Relaxed structures: I4/mmm MoSi2(001) on C2/c Ta2O5(110)

11 cells of MoSi2(001) on 3 of Ta2O5(110), with [310] along [1-1-2]; the film is strained by +2.8% and −4.8% in the plane and +0.9% along its normal. The learned potential PET-MAD placed the film on the substrate, for up to three pairs of terminations. DFT then relaxed up to 6 Å on each side of the interface, with the rest of the substrate held and the rest of the film rigid, and the same atoms of each slab alone.

The interface (33 Mo, 120 O, 66 Si and 48 Ta atoms), relaxed in r2SCAN+rVV10:
267
Lattice="-7.0959 6.6548 0 -9.4368 -6.6548 0 0 0 43.2" pbc="T T F"
O -13.883 -0.141 6.842
O -8.372 -0.141 6.842
O -2.861 -0.141 6.842
O -12.857 -3.205 6.975
O -7.346 -3.205 6.975
O -8.931 3.45 6.975
Ta -7.293 -5.032 7.489
Ta -8.878 1.623 7.489
Ta -3.367 1.623 7.489
O -9.807 -2.729 7.896
O -4.296 -2.729 7.896
O -5.881 3.926 7.896
O -9.003 -5.247 7.995
O -10.588 1.408 7.995
O -5.077 1.407 7.995
Ta -13.658 -1.652 8.085
Ta -8.148 -1.652 8.085
Ta -2.637 -1.652 8.085
O -12.096 -1.028 8.932
O -6.585 -1.028 8.932
O -13.195 1.763 8.852
O -7.684 1.763 8.852
O -2.173 1.763 8.852
O -8.171 5.627 8.932
Ta -9.963 -3.965 9.318
Ta -11.549 2.69 9.318
Ta -6.038 2.69 9.318
O -14.812 -0.696 9.409
O -9.301 -0.696 9.409
O -3.79 -0.696 9.409
O -8.142 -3.132 9.744
O -9.727 3.523 9.744
O -4.216 3.523 9.744
O -10.936 -2.797 10.478
O -5.425 -2.797 10.478
Ta -10.859 -0.648 10.453
Ta -5.348 -0.648 10.453
O -7.01 3.858 10.478
Ta -6.933 6.007 10.453
O -9.552 -5.469 10.556
O -11.137 1.186 10.556
O -5.626 1.186 10.556
Ta -12.751 -3.217 11.522
Ta -7.24 -3.217 11.522
O -13.971 1.565 11.476
O -8.46 1.565 11.476
O -2.949 1.565 11.476
Ta -8.825 3.437 11.522
O -12.643 -1.109 11.574
O -7.132 -1.109 11.574
O -1.621 -1.109 11.574
O -15.412 -0.868 12.254
O -9.902 -0.868 12.254
O -4.391 -0.868 12.254
O -8.778 -3.242 12.514
O -10.363 3.413 12.514
O -4.852 3.413 12.514
Ta -13.624 0.199 12.74
Ta -8.113 0.199 12.74
Ta -2.602 0.199 12.74
O -11.533 -3.044 13.023
O -6.022 -3.044 13.023
O -7.607 3.611 13.023
O -12.095 0.906 13.492
O -6.585 0.906 13.492
O -1.074 0.906 13.492
Ta -10.004 -2.336 13.776
Ta -4.493 -2.336 13.776
Ta -6.078 4.319 13.776
O -14.851 1.105 14.001
O -9.34 1.105 14.001
O -3.829 1.105 14.001
O -13.727 -1.27 14.261
O -8.216 -1.27 14.261
O -2.705 -1.27 14.261
O -10.972 -1.017 14.909
O -5.461 -1.017 14.909
O -7.046 5.638 14.909
Ta -9.284 -5.561 15.034
Ta -10.869 1.094 15.034
Ta -5.358 1.094 15.034
O -9.644 -3.684 15.083
O -11.229 2.971 15.083
O -5.718 2.971 15.083
O -12.399 -3.35 15.94
O -6.889 -3.35 15.94
O -8.474 3.305 15.94
Ta -12.76 -1.473 15.989
Ta -7.249 -1.473 15.989
Ta -8.834 5.182 15.989
O -12.657 0.638 16.113
O -7.146 0.638 16.113
O -1.635 0.638 16.113
O -8.316 -5.764 16.761
O -9.902 0.891 16.761
O -4.391 0.891 16.761
O -14.289 -1.484 17.021
O -8.778 -1.484 17.021
O -3.267 -1.484 17.021
Ta -13.624 1.957 17.247
Ta -8.113 1.957 17.247
Ta -2.603 1.957 17.247
O -11.533 -1.285 17.53
O -6.022 -1.285 17.53
O -7.607 5.37 17.53
O -10.51 -3.99 17.999
O -12.095 2.665 17.999
O -6.585 2.665 17.999
Ta -15.515 -0.578 18.283
Ta -10.004 -0.578 18.283
Ta -4.493 -0.578 18.283
O -7.755 -3.792 18.508
O -9.34 2.863 18.508
O -3.829 2.863 18.508
O -13.727 0.489 18.768
O -8.216 0.489 18.768
O -2.705 0.489 18.768
O -9.396 -5.916 19.41
O -10.971 0.738 19.436
O -5.476 0.731 19.426
Ta -9.308 -3.781 19.512
Ta -10.877 2.865 19.533
Ta -5.367 2.879 19.52
O -9.652 -1.913 19.592
O -4.139 -1.919 19.581
O -5.722 4.742 19.597
O -12.42 -1.578 20.495
O -6.949 -1.597 20.496
Ta -7.175 0.236 20.507
Ta -1.698 0.236 20.481
Ta -12.72 0.259 20.527
O -8.46 5.058 20.48
O -11.075 -4.215 20.6
O -12.684 2.41 20.579
O -7.146 2.438 20.592
O -8.403 -3.983 21.266
O -9.991 2.733 21.319
O -4.442 2.694 21.256
O -14.316 0.199 21.55
O -8.807 0.23 21.525
O -3.317 0.221 21.451
Ta -6.583 -3.081 21.807
Ta -12.069 -3.022 21.819
Ta -7.979 3.674 21.826
O -9.982 -6.126 22.021
O -11.546 0.575 22.083
O -6.051 0.598 22.055
O -5.015 -2.258 22.414
O -10.545 -2.068 22.54
O -6.493 4.411 22.649
Ta -8.378 -5.497 22.745
Ta -9.872 1.205 22.709
Ta -4.362 1.163 22.74
O -9.153 4.846 23.017
O -6.746 -4.429 23.141
O -13.248 -2.041 23.073
O -7.584 -1.912 23.137
O -2.751 2.226 23.105
O -8.359 2.361 23.161
Ta -3.678 -2.094 23.708
O -9.26 -4.11 23.901
Ta -9.245 -2.261 23.85
O -4.157 -0.241 24.002
Ta -5.279 4.537 24.187
O -15.485 -0.116 24.316
O -9.396 0.084 24.305
O -10.978 2.54 24.252
O -5.09 2.484 24.305
Si -9.035 0.506 25.949
Si -11.498 2.143 25.881
Si -7.605 3.827 25.876
Si -13.005 -1.084 25.974
Si -15.677 0.047 26.037
Si -4.947 2.453 26.025
Si -7.391 -3.487 26.116
Si -10.415 -2.21 26.145
Si -6.162 -0.544 26.108
Si -3.237 -1.805 26.215
Si -2.086 1.331 26.169
Mo -5.35 -2.596 27.334
Mo -8.22 -1.45 27.348
Mo -1.254 -0.759 27.34
Mo -13.719 1.058 27.279
Mo -6.941 1.558 27.272
Mo -5.596 4.622 27.298
Mo -9.456 -4.438 27.399
Mo -12.314 -3.255 27.355
Mo -11.025 -0.121 27.38
Mo -4.104 0.397 27.417
Mo -9.604 2.765 27.41
Si -7.398 -3.533 28.619
Si -10.244 -2.317 28.622
Si -13.045 -1.113 28.593
Si -6.178 -0.506 28.619
Si -15.768 0.129 28.631
Si -8.95 0.65 28.638
Si -2.062 1.321 28.646
Si -11.696 1.973 28.623
Si -4.899 2.494 28.637
Si -7.592 3.75 28.57
Si -3.311 -1.736 28.652
Si -9.463 -4.428 29.936
Si -12.262 -3.226 29.944
Si -5.38 -2.614 29.949
Si -8.186 -1.423 29.947
Si -1.294 -0.801 29.944
Si -4.099 0.396 29.944
Si -13.748 1.014 29.948
Si -6.91 1.611 29.948
Si -10.984 -0.199 29.954
Si -9.668 2.817 29.958
Si -5.61 4.64 29.954
Mo -7.422 -3.528 31.255
Mo -10.215 -2.318 31.255
Mo -3.345 -1.713 31.255
Mo -13.008 -1.108 31.255
Mo -6.139 -0.503 31.255
Mo -15.802 0.101 31.255
Mo -8.932 0.707 31.255
Mo -2.062 1.311 31.255
Mo -11.725 1.917 31.255
Mo -4.855 2.522 31.255
Mo -7.648 3.731 31.255
Si -9.46 -4.435 32.537
Si -12.253 -3.225 32.537
Si -5.383 -2.62 32.537
Si -8.176 -1.41 32.537
Si -1.306 -0.805 32.537
Si -10.969 -0.2 32.537
Si -4.1 0.405 32.537
Si -13.763 1.01 32.537
Si -6.893 1.615 32.537
Si -9.686 2.825 32.537
Si -5.609 4.64 32.537
Si -7.419 -3.532 33.849
Si -10.212 -2.322 33.849
Si -3.342 -1.717 33.849
Si -13.005 -1.112 33.849
Si -6.136 -0.507 33.849
Si -15.798 0.098 33.849
Si -8.929 0.703 33.849
Si -2.059 1.308 33.849
Si -11.722 1.913 33.849
Si -4.852 2.518 33.849
Si -7.645 3.728 33.849
Mo -9.459 -4.441 35.095
Mo -12.252 -3.231 35.095
Mo -5.382 -2.626 35.095
Mo -8.175 -1.416 35.095
Mo -1.306 -0.811 35.095
Mo -10.968 -0.206 35.095
Mo -4.099 0.399 35.095
Mo -13.761 1.004 35.095
Mo -6.892 1.609 35.095
Mo -9.685 2.819 35.095
Mo -5.608 4.634 35.095
Si -7.418 -3.532 36.366
Si -10.211 -2.322 36.366
Si -3.341 -1.718 36.366
Si -13.004 -1.113 36.366
Si -6.134 -0.508 36.366
Si -15.797 0.097 36.366
Si -8.927 0.702 36.366
Si -2.058 1.307 36.366
Si -11.72 1.912 36.366
Si -4.851 2.517 36.366
Si -7.644 3.727 36.366

The strained slab of I4/mmm MoSi2(001) alone (33 Mo and 66 Si atoms), relaxed in r2SCAN+rVV10:
99
Lattice="-7.0959 6.6548 0 -9.4368 -6.6548 0 0 0 24" pbc="T T F"
Si -7.484 -3.502 6.864
Si -10.277 -2.292 6.864
Si -3.408 -1.687 6.864
Si -13.071 -1.082 6.864
Si -6.201 -0.477 6.864
Si -15.864 0.128 6.864
Si -8.994 0.733 6.864
Si -2.124 1.338 6.864
Si -11.787 1.943 6.864
Si -4.917 2.548 6.864
Si -7.71 3.758 6.864
Mo -9.523 -4.409 8.104
Mo -12.316 -3.199 8.104
Mo -5.446 -2.594 8.104
Mo -8.239 -1.384 8.104
Mo -1.37 -0.779 8.104
Mo -11.032 -0.174 8.104
Mo -4.163 0.431 8.104
Mo -13.825 1.036 8.104
Mo -6.956 1.641 8.104
Mo -9.749 2.851 8.104
Mo -5.672 4.666 8.104
Si -7.485 -3.502 9.378
Si -10.278 -2.292 9.378
Si -3.408 -1.687 9.378
Si -13.071 -1.082 9.378
Si -6.201 -0.477 9.378
Si -15.864 0.128 9.378
Si -8.994 0.733 9.378
Si -2.124 1.338 9.378
Si -11.787 1.943 9.378
Si -4.918 2.548 9.378
Si -7.711 3.758 9.378
Si -9.524 -4.409 10.695
Si -12.317 -3.198 10.695
Si -5.448 -2.594 10.695
Si -8.241 -1.383 10.695
Si -1.371 -0.779 10.695
Si -11.034 -0.174 10.695
Si -4.164 0.431 10.695
Si -13.827 1.036 10.695
Si -6.957 1.641 10.695
Si -9.75 2.851 10.695
Si -5.674 4.666 10.695
Mo -7.486 -3.501 12.002
Mo -10.279 -2.291 12.002
Mo -3.41 -1.686 12.002
Mo -13.072 -1.081 12.002
Mo -6.203 -0.476 12.002
Mo -15.866 0.129 12.002
Mo -8.996 0.734 12.002
Mo -2.126 1.339 12.002
Mo -11.789 1.944 12.002
Mo -4.919 2.549 12.002
Mo -7.712 3.759 12.002
Si -9.524 -4.408 13.284
Si -12.317 -3.198 13.284
Si -5.447 -2.593 13.284
Si -8.24 -1.383 13.284
Si -1.371 -0.778 13.284
Si -11.034 -0.173 13.284
Si -4.164 0.432 13.284
Si -13.827 1.037 13.284
Si -6.957 1.642 13.284
Si -9.75 2.852 13.284
Si -5.673 4.667 13.284
Si -7.483 -3.504 14.595
Si -10.276 -2.294 14.595
Si -3.407 -1.689 14.595
Si -13.07 -1.084 14.595
Si -6.2 -0.479 14.595
Si -15.863 0.126 14.595
Si -8.993 0.731 14.595
Si -2.123 1.336 14.595
Si -11.786 1.941 14.595
Si -4.916 2.546 14.595
Si -7.709 3.756 14.595
Mo -9.523 -4.414 15.842
Mo -12.316 -3.204 15.842
Mo -5.446 -2.599 15.842
Mo -8.239 -1.389 15.842
Mo -1.37 -0.784 15.842
Mo -11.033 -0.179 15.842
Mo -4.163 0.426 15.842
Mo -13.826 1.031 15.842
Mo -6.956 1.636 15.842
Mo -9.749 2.846 15.842
Mo -5.672 4.661 15.842
Si -7.482 -3.505 17.112
Si -10.275 -2.295 17.112
Si -3.405 -1.69 17.112
Si -13.068 -1.085 17.112
Si -6.198 -0.48 17.112
Si -15.861 0.125 17.112
Si -8.991 0.73 17.112
Si -2.122 1.335 17.112
Si -11.785 1.94 17.112
Si -4.915 2.545 17.112
Si -7.708 3.755 17.112
